Relaxed crystal structures

MgSb2I2 (R-3m), relaxed in HSE06+D3:
{"group": "R-3m", "cell": {"a": 4.069, "c": 34.13}, "sites": [["Mg", "3a", 0, 0, 0], ["I", "6c", 0, 0, 0.3821], ["Sb", "6c", 0, 0, 0.19]]}

ZnAs2Cl2 (R-3m), relaxed in HSE06+D3:
{"group": "R-3m", "cell": {"a": 3.537, "c": 31.053}, "sites": [["Zn", "3a", 0, 0, 0], ["Cl", "6c", 0, 0, 0.377], ["As", "6c", 0, 0, 0.1886]]}

HgP4 (R-3m), relaxed in HSE06+D3:
{"group": "R-3m", "cell": {"a": 3.224, "c": 34.963}, "sites": [["Hg", "3a", 0, 0, 0], ["P", "6c", 0, 0, 0.4195], ["P", "6c", 0, 0, 0.2123]]}

HgB2Se2 (R-3m), relaxed in HSE06+D3:
{"group": "R-3m", "cell": {"a": 3.221, "c": 29.989}, "sites": [["Hg", "3a", 0, 0, 0], ["B", "6c", 0, 0, 0.472], ["Se", "6c", 0, 0, 0.2248]]}

MgAs2Br2 (R-3m), relaxed in HSE06+D3:
{"group": "R-3m", "cell": {"a": 3.656, "c": 32.111}, "sites": [["Mg", "3a", 0, 0, 0], ["Br", "6c", 0, 0, 0.3813], ["As", "6c", 0, 0, 0.1874]]}

GeSb2I2 (R-3m), relaxed in HSE06+D3:
{"group": "R-3m", "cell": {"a": 4.122, "c": 33.554}, "sites": [["Ge", "3a", 0, 0, 0], ["I", "6c", 0, 0, 0.3857], ["Sb", "6c", 0, 0, 0.1901]]}

CaGa2P2 (R-3m), relaxed in HSE06+D3:
{"group": "R-3m", "cell": {"a": 3.798, "c": 24.205}, "sites": [["Ca", "3a", 0, 0, 0], ["P", "6c", 0, 0, 0.257], ["Ga", "6c", 0, 0, 0.4501]]}
